Relaxed structures: amorphous SiO2/HfO2 with an oxide layer of 75% Mo and 25% Lu

Each slab has the added oxide between SiO2 below and HfO2 above. Learned potentials melted, quenched and relaxed it. DFT then relaxed only its middle, for up to 12 steps.

A slab (Hf24Lu2Mo6O117Si24), relaxed in r2SCAN:
173
Lattice="10.5 0 0 0 10.5 0 0 0 31" pbc="T T F"
O 8.393 4.509 5.407
O 8.244 7.063 5.396
O 7.973 9.884 5.481
O 0.347 5.81 5.618
O 7.394 2.097 5.749
O 5.726 4.216 5.881
O 3.001 4.612 5.91
Si 9.213 5.822 5.933
O 9.852 1.128 6.085
Si 7.237 3.66 6.185
Si 8.273 8.459 6.238
Si 8.248 0.815 6.257
O 0.649 3.451 6.328
Si 1.443 4.853 6.421
O 4.195 2.248 6.518
Si 4.308 3.884 6.605
O 9.821 8.393 6.674
Si 0.405 1.994 6.965
O 1.873 1.411 7.215
O 1.326 9.439 7.485
Si 3.43 1.327 7.605
O 9.158 5.789 7.56
O 7.431 8.527 7.653
O 3.8 10.243 7.71
O 7.784 0.582 7.811
O 7.485 3.846 7.798
O 1.698 5.361 7.952
Si 0.031 8.687 8.077
O 4.382 4.26 8.209
O 3.086 7.684 8.272
Si 2.68 9.255 8.332
O 10.147 2.132 8.36
Si 8.338 4.94 8.656
Si 7.905 9.722 8.692
Si 1.965 6.646 8.891
O 0.535 7.417 8.948
O 9.495 9.501 9.021
O 3.798 1.893 9.077
Si 4.498 3.265 9.487
O 9.552 4.357 9.505
O 7.477 5.778 9.732
Si 9.796 2.809 9.777
O 2.26 9.634 9.858
O 5.942 3.084 10.112
O 7.135 9.848 10.09
O 8.416 2.102 10.226
O 2.392 6.149 10.385
O 3.476 3.61 10.739
O 0.294 2.933 11.036
Si 7.189 2.696 11.092
Si 1.412 9.751 11.241
O 0.486 0.535 11.333
Si 7.752 5.739 11.366
O 0.491 8.464 11.487
O 5.046 9.809 11.537
Si 6.619 10.208 11.592
O 9.213 6.468 11.697
O 7.646 4.107 11.757
O 6.74 1.354 11.934
Si 2.555 6.425 11.982
O 6.706 6.594 12.184
O 3.565 7.65 12.151
Si 0.291 1.85 12.262
O 2.542 10.008 12.365
Mo 3.197 3.385 12.51
Si 10.345 7.344 12.492
Si 3.922 9.194 12.504
O 3.25 5.16 12.837
O 1.152 6.41 12.752
O 7.37 9.556 12.855
O 1.756 2.371 12.974
O 4.525 2.692 13.226
O 9.611 1.697 13.271
O 9.774 8.001 13.847
Lu 7.591 7.438 13.89
O 4.38 9.353 14.03
Lu 7.859 0.797 14.258
O 8.888 5.396 14.25
O 7.295 2.886 14.462
O 6.349 5.625 14.855
Mo 7.649 4.498 15.103
O 1.797 8.777 15.215
O 6.312 8.26 15.459
O 3.874 7.028 15.619
Mo 3.55 8.67 15.564
O 8.894 10.143 15.58
O 6.095 0.587 15.752
Hf 10.344 8.947 15.943
O 0.796 0.551 16.339
O 8.729 7.542 16.419
O 8.01 4.316 16.853
Mo 7.063 7.879 17.006
O 4.147 9.578 16.964
O 1.729 3.214 17.301
Mo 5.596 0.654 17.447
Mo 0.763 1.737 17.617
O 4.399 1.919 17.637
O 6.303 6.452 17.623
O 9.637 2.33 17.823
O 0.406 6.029 17.823
O 0.4 8.639 17.799
O 3.638 5.802 17.918
O 6.985 1.553 18.084
O 6.708 9.287 18.057
Hf 1.968 4.987 18.45
Hf 7.852 3.405 18.671
Si 0.396 7.348 18.818
O 1.306 0.942 19.124
O 6.006 3.843 19.208
O 5.023 0.249 19.417
Hf 5.007 5.784 19.351
O 3.577 4.086 19.68
O 1.747 6.978 19.695
O 4.296 7.733 19.716
O 9.617 7.496 19.784
Hf 4.685 2.248 19.916
O 8.566 4.825 19.872
O 6.712 7.062 20.088
O 1.063 4.151 20.185
O 8.545 2.256 20.279
Hf 5.839 8.978 20.271
O 7.532 9.928 20.902
Hf 1.562 0.552 21.113
O 3.086 2.095 21.119
Hf 9.829 3.659 21.111
Hf 8.409 6.632 21.083
O 4.334 5.681 21.375
Hf 3.104 7.558 21.352
O 2.514 9.401 21.407
O 5.913 2.063 21.476
Hf 2.73 4.284 21.525
O 10.414 10.011 21.524
Hf 7.715 1.113 21.704
O 0.443 2.115 21.895
O 9.712 5.358 22.024
O 5.181 8.932 22.056
O 1.877 6.019 22.212
O 7.093 6.447 22.771
O 9.31 7.617 22.862
O 8.744 3.16 22.994
O 3.71 3.906 23.283
O 3.728 0.526 23.443
O 6.341 0.524 23.392
O 9.048 0.629 23.42
O 6.238 3.971 23.401
O 3.778 7.376 23.407
Hf 10.135 9.436 23.357
O 0.956 3.999 23.626
Hf 0.286 5.995 23.608
Hf 5.218 2.253 23.778
Hf 5.324 5.786 23.808
Hf 10.386 2.197 23.885
O 1.028 0.34 23.95
Hf 5.125 9.465 24.121
O 1.05 7.943 24.156
Hf 7.899 7.207 24.48
O 5.923 7.734 24.61
Hf 7.81 3.899 24.804
O 9.203 5.632 24.816
Hf 2.504 4.002 24.928
O 8.638 9.107 24.919
Hf 7.678 0.586 24.957
Hf 2.603 0.722 25.089
Hf 2.744 7.348 25.065
O 3.851 2.323 25.319
O 6.572 2.338 25.287
O 3.929 5.614 25.327
O 6.773 5.573 25.306
O 9.047 2.256 25.438
O 1.474 5.757 25.369
O 1.373 2.332 25.491
O 3.305 9.303 25.514
O 6.062 10.143 25.696

A slab (Hf24Lu2Mo6O117Si24), relaxed in r2SCAN:
173
Lattice="10.5 0 0 0 10.5 0 0 0 30" pbc="T T F"
O 4.413 2.258 5.058
O 3.94 5.146 5.108
O 2.058 3.404 5.247
O 4.41 7.723 5.362
O 5.436 10.142 5.45
O 2.868 0.084 5.519
O 1.858 6.798 5.518
Si 3.628 3.621 5.592
O 9.622 7.086 5.566
O 7.02 7.79 5.724
Si 4.308 0.776 5.807
O 0.536 1.276 5.756
Si 3.434 6.524 5.844
O 0.703 9.109 5.937
Si 5.616 8.594 6.013
O 10.113 3.799 6.088
Si 0.883 2.815 6.176
O 7.891 5.193 6.197
Si 0.564 7.515 6.194
Si 8.194 6.815 6.318
Si 1.424 10.497 6.255
O 8.135 2.381 6.909
Si 8.693 3.921 6.861
O 3.928 3.719 7.181
O 4.317 1.161 7.399
O 3.536 6.479 7.454
O 5.439 8.671 7.63
O 1.507 2.741 7.693
O 0.491 7.145 7.791
O 1.609 0.13 7.877
O 6.822 0.281 7.927
O 8.406 7.182 7.898
Si 4.563 2.6 8.136
Si 7.302 1.797 8.193
O 6.127 2.892 8.233
O 8.848 4.271 8.422
Si 1.221 1.483 8.68
Si 9.74 7.282 8.837
Si 6.03 9.64 8.781
O 10.136 1.526 8.879
Si 3.408 6.448 9.07
O 9.847 8.741 9.54
O 4.084 2.761 9.63
O 7.803 1.684 9.741
O 2.426 5.288 9.736
O 4.906 6.223 9.725
O 2.748 7.84 9.65
O 4.833 10.2 9.733
O 7.084 8.922 9.759
Si 8.791 4.691 9.982
O 9.663 6.099 9.972
O 1.895 1.611 10.155
Si 9.326 1.779 10.249
O 7.214 4.994 10.289
O 9.443 3.349 10.738
Si 3.2 2.297 10.868
Si 6.02 5.903 10.865
Si 9.963 9.358 11.043
O 9.816 0.503 11.162
Si 2.392 8.1 11.229
Si 4.597 10.217 11.349
Si 2.216 5.112 11.358
Si 7.105 8.725 11.369
O 0.912 8.755 11.54
O 6.561 7.228 11.611
O 4.013 1.19 11.739
O 2.888 3.65 11.707
O 3.491 9.127 11.811
O 2.642 6.619 11.925
O 8.646 8.845 11.872
O 6.028 9.78 12
O 0.791 4.926 12.096
O 5.252 5.162 12.134
O 8.648 5.215 12.5
Mo 10.045 5.052 13.469
Mo 4.926 5.385 13.947
O 7.373 0.632 13.951
O 3.305 5.068 14.217
O 10.469 6.485 14.444
O 10.067 3.657 14.555
O 5.351 6.93 14.749
O 5.809 4.054 14.759
O 8.064 5.508 14.898
O 8.439 8.724 14.955
Mo 8.22 10.474 15.252
O 9.799 0.737 15.456
O 1.652 2.446 15.886
O 7.914 2.551 15.865
Mo 7.421 4.217 15.936
O 4.244 1.462 15.988
Lu 9.186 7.099 16.1
Lu 10.105 2.565 16.663
Hf 5.384 7.542 16.807
Mo 3.081 2.29 16.88
O 7.308 10.448 16.868
O 0.054 8.572 17.041
O 3.909 6.386 17.126
O 8.895 4.671 17.178
O 7.352 7.08 17.17
O 6.303 4.63 17.277
O 3.744 3.836 17.424
O 4.731 9.257 17.489
O 0.445 0.687 17.855
Mo 0.432 9.58 18.408
O 2.834 1.343 18.502
O 0.91 3.346 18.477
O 8.813 1.885 18.555
O 2.221 9.154 18.646
Hf 7.51 5.575 18.74
Hf 7.447 0.428 18.773
O 5.605 1.416 18.81
Hf 4.086 5.317 18.829
O 9.455 6.679 18.784
O 5.631 6.768 18.837
Hf 4.189 10.329 19.031
O 2.109 6.094 19.095
O 9.024 9.518 19.173
Hf 0.294 5.077 19.343
O 6.046 4.397 19.733
O 8.832 4.401 19.843
O 6.251 9.56 19.774
O 3.623 3.688 20.116
Hf 2.022 2.454 20.27
O 0.548 8.927 20.328
Hf 9.319 2.544 20.403
Hf 5.433 2.642 20.402
Hf 2.228 7.709 20.354
Hf 9.3 7.847 20.405
Hf 5.59 7.852 20.499
O 3.855 8.964 20.508
O 7.471 6.846 20.724
O 0.405 1.255 20.813
O 7.446 1.568 20.793
O 3.967 6.473 20.846
O 3.861 1.233 20.867
O 0.601 3.832 20.879
O 0.37 6.539 20.933
O 2.168 2.458 22.518
O 5.67 2.455 22.516
O 9.17 2.455 22.516
O 2.169 7.708 22.526
O 5.668 7.706 22.52
O 9.174 7.705 22.523
O 2.171 5.182 22.718
O 5.67 5.181 22.716
O 9.173 5.18 22.716
O 2.171 10.43 22.715
O 5.672 10.43 22.713
O 9.175 10.428 22.715
Hf 0.422 1.045 23.002
Hf 3.921 1.045 23.001
Hf 7.424 1.043 23
Hf 0.421 6.296 23.01
Hf 3.921 6.296 23.009
Hf 7.422 6.294 23.007
Hf 2.17 3.708 24.104
Hf 5.67 3.706 24.102
Hf 9.171 3.706 24.102
Hf 2.171 8.961 24.108
Hf 5.672 8.959 24.104
Hf 9.173 8.958 24.106
O 0.418 2.413 24.475
O 3.923 2.414 24.471
O 7.421 2.414 24.47
O 0.421 4.853 24.532
O 3.92 4.854 24.532
O 7.421 4.854 24.529
O 0.419 7.663 24.484
O 3.927 7.665 24.48
O 7.419 7.666 24.475
O 0.424 10.105 24.531
O 3.921 10.107 24.528
O 7.423 10.107 24.527

A slab (Hf24Lu2Mo6O117Si24), relaxed in r2SCAN:
173
Lattice="10.5 0 0 0 10.5 0 0 0 31" pbc="T T F"
O 0.461 9.756 5.485
O 0.655 1.933 5.59
O 9.621 7.134 5.68
O 3.019 0.403 5.918
O 9.746 4.379 5.984
Si 1.363 0.512 6.094
Si 9.87 8.713 6.178
O 8.379 9.39 6.168
Si 10.28 2.947 6.575
Si 9.252 5.818 6.628
O 5.738 10.232 6.598
O 7.651 5.815 7.033
O 3.642 8.702 7.036
Si 4.124 10.233 6.975
O 8.962 2.128 7.113
O 4.944 6.432 7.111
Si 7.14 9.61 7.225
O 2.16 6.698 7.574
O 0.056 8.493 7.631
O 1.25 0.537 7.711
Si 3.674 7.267 7.747
Si 6.43 6.566 7.826
O 0.745 3.134 7.891
O 6.796 8.162 7.889
O 10.139 5.967 7.984
Si 0.728 7.141 8.227
O 7.773 0.113 8.339
O 4.055 0.388 8.469
Si 8.644 1.46 8.565
Si 0.999 1.764 8.747
O 10.059 1.328 9.348
O 6.143 5.999 9.348
O 3.961 7.389 9.342
O 7.699 2.43 9.465
O 2.228 1.823 9.766
O 0.903 7.469 9.758
Si 3.414 0.709 9.96
Si 5.158 6.842 10.357
O 4.597 1.335 10.825
O 2.771 10.034 10.921
Si 7.907 2.578 11.06
O 1.982 5.467 11.157
Si 1.051 6.781 11.175
O 6.006 7.992 11.159
O 8.658 4.017 11.281
O 8.878 1.409 11.543
O 4.539 5.852 11.479
O 10.065 6.299 11.641
O 8.308 9.337 11.714
O 0.298 10.197 11.786
O 6.56 2.469 11.923
O 1.718 7.914 12.076
Si 1.745 9.539 12.091
Si 9.288 0.024 12.226
Si 5.44 1.319 12.203
Si 3.218 5.185 12.163
Si 6.814 8.932 12.229
O 6.04 10.331 12.423
O 3.373 3.629 12.478
Mo 9.474 4.899 12.705
O 0.458 4.42 13.302
O 4.659 1.701 13.544
O 2.916 5.898 13.613
O 8.69 3.282 13.709
O 7.097 8.201 13.659
O 2.039 9.764 13.689
O 9.085 0.441 13.82
O 8.538 5.984 13.805
O 10.138 8.406 13.94
Si 3.639 2.923 13.956
O 4.395 8.058 14.088
O 2.292 2.219 14.499
O 6.049 6.013 14.561
Si 7.414 6.908 14.556
Mo 4.271 6.521 14.758
Mo 8.798 1.954 14.867
O 4.429 4.014 14.893
Mo 0.908 8.835 14.982
O 7.222 1.826 15.587
O 10.21 2.144 15.878
O 1.104 7.348 15.933
O 0.212 10.133 15.942
Hf 1.789 1.106 16.122
O 7.884 7.033 16.09
O 7.799 4.332 16.189
O 2.734 9.871 16.345
O 3.937 6.879 16.426
Lu 5.841 3.506 16.541
O 3.562 2.334 16.638
Si 7.84 5.671 17.071
O 5.713 9.544 17.431
O 1.761 4.425 17.62
O 8.349 0.391 17.749
O 5.767 1.77 17.85
O 6.43 5.581 17.892
Lu 0.796 6.421 17.925
Hf 3.64 8.854 17.898
O 1.74 1.564 18.052
Mo 2.962 3.215 18.057
O 9.115 5.769 18.069
Mo 6.681 0.3 18.243
O 4.441 4.212 18.251
O 2.227 7.706 18.498
O 3.441 10.12 19.43
O 4.616 7.8 19.469
Hf 5.386 5.989 19.663
O 10.323 7.458 19.68
O 7.434 1.91 19.755
O 3.121 2.565 19.844
O 7.09 9.888 19.814
O 0.194 10.05 19.8
O 0.036 2.049 19.927
O 7.198 6.919 20.035
Hf 1.827 0.715 20.111
O 0.614 5.089 20.138
Hf 8.99 0.621 20.161
Hf 8.995 6.049 20.179
O 3.397 5.353 20.346
O 5.695 4.361 20.903
Si 1.933 5.576 20.992
O 8.777 4.273 21.133
Hf 0.167 8.587 21.308
Hf 3.847 8.644 21.276
Hf 7.118 2.959 21.366
Hf 0.131 3.261 21.439
Hf 7.01 8.511 21.415
Hf 3.869 3.441 21.494
O 1.992 9.583 21.498
O 8.865 9.607 21.543
O 1.816 7.009 21.732
O 5.39 9.65 21.729
O 5.322 7.067 21.802
O 1.802 1.806 21.858
O 8.923 1.819 21.89
O 5.323 2.058 21.883
O 9.014 7.088 21.897
O 1.941 4.329 22.036
O 0.141 2.998 23.511
O 3.638 2.999 23.508
O 7.139 3 23.509
O 3.641 8.249 23.506
O 0.143 8.251 23.505
O 7.143 8.251 23.505
O 0.14 0.471 23.705
O 3.64 0.472 23.701
O 7.142 0.474 23.703
O 0.137 5.722 23.705
O 3.641 5.723 23.704
O 7.138 5.722 23.703
Hf 1.89 1.586 23.993
Hf 5.391 1.587 23.99
Hf 8.892 1.587 23.994
Hf 1.889 6.836 23.989
Hf 5.39 6.838 23.99
Hf 8.888 6.836 23.991
Hf 3.639 4.25 25.093
Hf 7.137 4.25 25.093
Hf 0.139 4.25 25.095
Hf 0.14 9.498 25.092
Hf 3.64 9.5 25.091
Hf 7.141 9.501 25.091
O 1.891 0.145 25.518
O 5.389 0.146 25.515
O 8.889 0.147 25.52
O 1.89 2.954 25.465
O 5.389 2.954 25.463
O 8.891 2.955 25.466
O 1.889 5.396 25.516
O 5.389 5.396 25.518
O 8.886 5.396 25.519
O 1.889 8.204 25.46
O 5.392 8.206 25.461
O 8.89 8.205 25.462

A slab (Hf24Lu2Mo6O117Si24), relaxed in r2SCAN:
173
Lattice="10.5 0 0 0 10.5 0 0 0 30" pbc="T T F"
O 3.448 8.718 5.008
O 6.03 9.548 5.137
O 0.634 7.739 5.162
O 8.596 8.468 5.496
O 4.009 0.845 5.604
Si 2.166 7.961 5.733
Si 4.506 9.771 5.719
O 7.993 0.663 5.769
O 9.42 3.087 5.887
Si 7.485 9.611 5.91
O 9.349 5.873 5.979
O 2.666 6.396 5.96
O 3.148 3.468 6.071
Si 9.773 7.464 6.052
O 10.472 0.589 6.153
Si 9.185 1.55 6.447
Si 3.411 1.947 6.666
Si 9.834 4.478 6.692
Si 2.521 4.906 6.668
O 0.948 4.583 6.841
O 1.863 9.152 6.848
Si 1.078 0.036 7.209
O 2.069 1.305 7.324
O 4.611 9.432 7.316
O 7.209 9.273 7.473
O 10.144 7.732 7.628
O 8.902 1.745 8.047
O 4.399 2.02 7.964
O 3.348 5.159 8.025
O 9.188 4.302 8.181
Si 5.838 8.989 8.271
O 0.243 10.16 8.549
O 5.655 7.423 8.659
Si 8.485 2.983 8.95
Si 5.568 1.562 9.012
O 6.86 2.652 9.028
Si 9.405 7.617 9.129
O 5.881 10.427 9.162
O 7.974 6.91 9.351
Si 3.004 5.303 9.625
O 10.468 6.778 9.931
O 3.266 6.894 9.991
Si 6.504 6.98 10.034
O 1.472 4.969 10.07
O 9.336 8.949 10.06
Si 0.196 9.831 10.107
O 4.771 1.83 10.354
O 9.286 2.867 10.364
O 1.602 9.1 10.496
O 3.673 4.198 10.628
O 6.18 5.573 10.761
O 10.398 0.563 11.084
O 1.48 2.571 11.064
Si 0.651 5.937 11.078
Si 2.59 7.943 11.061
O 6.272 8.244 11.069
Si 10.438 2.156 11.267
Si 2.744 3.365 11.743
O 3.797 8.71 11.835
Si 5.144 1.865 11.896
O 1.634 6.941 11.945
O 10.035 5.2 11.965
O 6.239 3.075 12.102
Si 5.35 9.129 12.093
O 5.601 0.28 12.159
Si 6.154 4.73 12.214
O 3.709 2.286 12.524
O 10.018 2.465 12.832
O 2.168 4.313 12.908
O 7.57 5.204 12.921
O 4.88 5.116 13.081
Si 9.114 5.48 13.263
O 5.804 8.85 13.632
O 7.942 0.38 13.812
O 9.577 6.822 14.005
Hf 3.281 5.065 14.408
O 9.577 4.434 14.483
Mo 6.472 10.422 14.514
O 10.447 0.641 14.586
O 5.506 1.328 14.603
Mo 10.014 2.587 14.665
O 4.628 6.478 15.268
O 1.624 5.828 15.396
O 7.452 7.014 15.417
O 0.635 8.512 15.508
O 0.905 2.833 15.635
O 3.654 3.7 15.652
O 8.605 2.36 15.786
Hf 10.41 6.469 15.792
O 4.278 9.402 16.039
Mo 0.611 10.213 15.966
Mo 6.084 6.441 16.241
O 2.169 0.416 16.311
O 6.835 10.048 16.312
O 6.507 4.755 16.814
Lu 3.028 2.361 17.034
O 9.569 4.975 17.287
O 10.122 0.133 17.368
O 4.782 1.119 17.443
Hf 8.16 3.561 17.352
O 5.742 7.723 17.448
Mo 5.186 9.926 17.364
O 10.364 7.598 17.651
O 9.324 2.546 18.705
O 3.865 3.214 18.801
O 4.123 9.266 18.815
O 1.441 2.414 18.899
O 6.843 3.121 18.87
O 6.627 9.506 19.044
O 4.205 6.126 19.143
O 1.445 6.281 19.11
O 1.456 9.54 19.062
Lu 0.248 4.344 19.191
O 6.729 6.065 19.235
Mo 0.354 7.939 19.309
Hf 0.093 0.807 19.368
Hf 5.294 4.436 19.478
Hf 5.473 7.774 19.539
O 9.589 9.345 19.728
O 9.589 6.911 20.148
O 3.841 0.917 20.625
Hf 2.83 2.616 20.558
Hf 7.916 2.622 20.558
O 9.128 4.318 20.574
Hf 2.912 9.697 20.597
Hf 7.772 9.849 20.619
O 9.13 1.003 20.705
Hf 7.98 5.96 20.743
Hf 2.806 6.118 20.655
O 1.335 0.854 21.032
O 1.455 4.381 21.006
O 3.988 4.363 21.021
O 1.432 7.905 21.046
O 4.008 7.921 20.965
O 6.687 0.983 21.11
O 6.622 4.317 21.144
O 6.893 7.91 21.098
O 2.571 6.145 22.748
O 7.819 2.646 22.755
O 2.569 2.656 22.754
O 7.821 6.148 22.752
O 2.571 9.648 22.753
O 7.822 9.642 22.754
O 5.294 2.646 22.947
O 0.042 2.651 22.945
O 0.045 6.148 22.941
O 5.296 6.146 22.945
O 5.295 9.645 22.945
O 0.047 9.651 22.947
Hf 1.159 0.901 23.237
Hf 6.41 0.895 23.238
Hf 1.162 4.4 23.235
Hf 6.41 4.397 23.237
Hf 1.162 7.897 23.232
Hf 6.414 7.895 23.238
Hf 3.825 2.647 24.336
Hf 9.076 2.648 24.338
Hf 3.826 6.145 24.333
Hf 9.079 6.146 24.335
Hf 3.827 9.644 24.335
Hf 9.077 9.646 24.336
O 2.533 0.903 24.707
O 7.782 0.897 24.707
O 2.534 4.403 24.71
O 7.785 4.4 24.707
O 2.535 7.897 24.704
O 7.786 7.897 24.711
O 4.973 0.894 24.76
O 10.223 0.899 24.763
O 4.976 4.396 24.761
O 10.226 4.398 24.76
O 4.975 7.895 24.761
O 10.227 7.896 24.757

A slab (Hf24Lu2Mo6O117Si24), relaxed in r2SCAN:
173
Lattice="10.5 0 0 0 10.5 0 0 0 30" pbc="T T F"
O 6.463 9.793 5.016
O 0.962 0.732 5.07
O 8.982 10.395 5.077
O 3.79 0.089 5.298
O 9.45 2.54 5.318
O 8.366 7.775 5.254
O 7.145 3.904 5.397
O 9.337 5.275 5.627
Si 7.912 9.303 5.595
Si 9.97 1.032 5.678
O 4.889 5.607 5.7
O 4.597 8.189 5.745
Si 2.286 0.317 5.934
O 4.737 3.018 5.941
Si 5.062 9.721 5.854
Si 8.681 3.822 5.965
Si 5.747 4.28 6.132
Si 9.066 6.73 6.309
Si 4.341 6.861 6.606
O 0.046 7.358 6.639
O 1.889 9.407 6.646
O 2.49 1.681 6.808
O 2.732 6.909 6.951
Si 3.699 2.698 7.13
Si 1.471 7.931 7.203
O 7.829 9.237 7.229
O 9.979 0.842 7.293
O 5.452 10.163 7.394
O 8.748 3.639 7.585
O 8.011 6.479 7.569
O 3.157 4.156 7.67
O 6.177 4.528 7.683
O 5.326 6.929 7.915
O 4.516 2.015 8.349
O 0.675 4.201 8.309
Si 6.609 5.971 8.29
Si 6.807 9.943 8.284
O 7.776 0.662 8.807
Si 9.417 0.752 8.821
O 1.242 8.076 8.785
Si 9.725 3.687 8.859
Si 2.151 4.148 8.949
O 9.783 2.192 9.506
O 6.362 9.209 9.647
O 10.099 9.993 9.637
O 2.398 2.707 9.707
Si 4.02 2.464 9.827
O 9.227 4.791 9.917
O 6.676 6.007 9.872
Si 0.322 8.559 10.013
O 2.587 5.268 10.051
O 4.607 3.885 10.348
O 9.669 7.446 10.353
O 4.055 8.714 10.816
O 4.389 1.306 10.861
Si 9.463 5.959 11.021
Si 5.628 9.03 11.072
Si 3.78 5.07 11.236
O 1.388 8.611 11.254
Si 6.64 6.259 11.456
O 6.31 7.781 11.822
Si 2.871 8.2 11.818
O 0.213 5.609 11.925
O 5.361 5.389 12.047
O 8.121 5.924 11.973
O 3.067 6.55 12.007
O 5.869 10.247 12.138
Si 5.179 1.2 12.268
O 6.195 2.45 12.557
O 3.319 4.124 12.589
Lu 1.62 5.217 13.252
O 3.055 8.882 13.256
O 4.137 1.439 13.501
Hf 5.17 3.753 13.571
O 6.444 4.917 14.525
O 0.862 0.124 14.569
Lu 3.017 10.452 14.558
O 10.428 4.664 14.66
O 2.685 6.139 14.902
O 8.745 0.163 15.24
O 4.957 3.342 15.682
Mo 10.265 0.197 15.963
O 2.429 2.856 16.127
Mo 9.755 4.928 16.245
O 2.738 8.75 16.169
O 4.265 0.768 16.312
O 8.426 3.477 16.28
O 0.338 6.707 16.31
Mo 2.107 6.984 16.32
Hf 6.646 4.6 16.425
Si 3.942 2.365 16.514
O 8.292 5.932 16.59
O 1.919 0.491 16.856
O 10.212 1.752 17.032
O 7.105 0.278 17.161
O 10.304 9.467 17.278
O 0.312 4.258 17.48
O 4.82 9.057 17.495
O 2.733 6.12 17.622
Mo 3.012 9.961 17.804
Hf 8.23 2.067 17.864
O 6.398 3.062 17.863
O 5.777 5.93 17.856
Hf 1.542 2.535 17.972
O 3.752 2.507 18.155
Mo 6.089 10.027 18.362
O 2.046 8.734 18.665
O 4.201 0.109 19.172
O 1.74 0.717 19.2
O 8.724 3.396 19.158
O 9.163 0.66 19.254
O 7.116 8.988 19.296
Hf 0.036 9.625 19.416
O 6.494 1.036 19.499
O 4.057 4.583 19.52
Mo 5.228 6.127 19.548
O 4.095 7.494 19.473
O 9.726 7.872 19.476
Hf 5.37 2.875 19.703
O 1.558 3.334 19.788
O 6.379 4.575 20.15
O 6.524 6.955 20.491
O 1.567 6.149 20.843
Hf 8.355 7.699 20.835
Hf 2.914 0.503 20.922
Hf 8.186 4.085 20.934
Hf 2.594 4.49 20.949
Hf 8.092 0.968 20.981
Hf 2.697 7.74 20.985
O 1.435 9.439 21.013
O 3.893 2.362 21.231
O 6.798 2.522 21.284
O 9.053 5.904 21.399
O 9.083 9.582 21.373
O 9.36 2.417 21.492
O 4.085 6.052 21.494
O 4.01 9.459 21.473
O 2.833 0.724 23.081
O 8.086 0.73 23.067
O 2.834 4.213 23.088
O 8.086 4.225 23.067
O 2.836 7.712 23.08
O 8.089 7.723 23.064
O 0.111 0.726 23.276
O 5.357 0.726 23.264
O 0.112 4.224 23.279
O 5.359 4.223 23.27
O 0.115 7.726 23.271
O 5.36 7.722 23.261
Hf 4.239 2.474 23.566
Hf 9.496 2.476 23.558
Hf 4.242 5.972 23.565
Hf 9.497 5.976 23.555
Hf 4.243 9.472 23.558
Hf 9.498 9.475 23.556
Hf 6.827 0.726 24.649
Hf 6.83 7.725 24.647
Hf 1.579 0.722 24.667
Hf 1.577 4.221 24.672
Hf 6.831 4.226 24.652
Hf 1.579 7.721 24.665
O 2.87 2.466 25.045
O 8.118 2.479 25.024
O 2.869 5.97 25.04
O 8.118 5.979 25.019
O 2.87 9.467 25.028
O 8.118 9.476 25.017
O 0.427 2.473 25.096
O 5.678 2.475 25.086
O 0.426 5.976 25.092
O 5.679 5.979 25.086
O 0.428 9.473 25.093
O 5.679 9.475 25.079
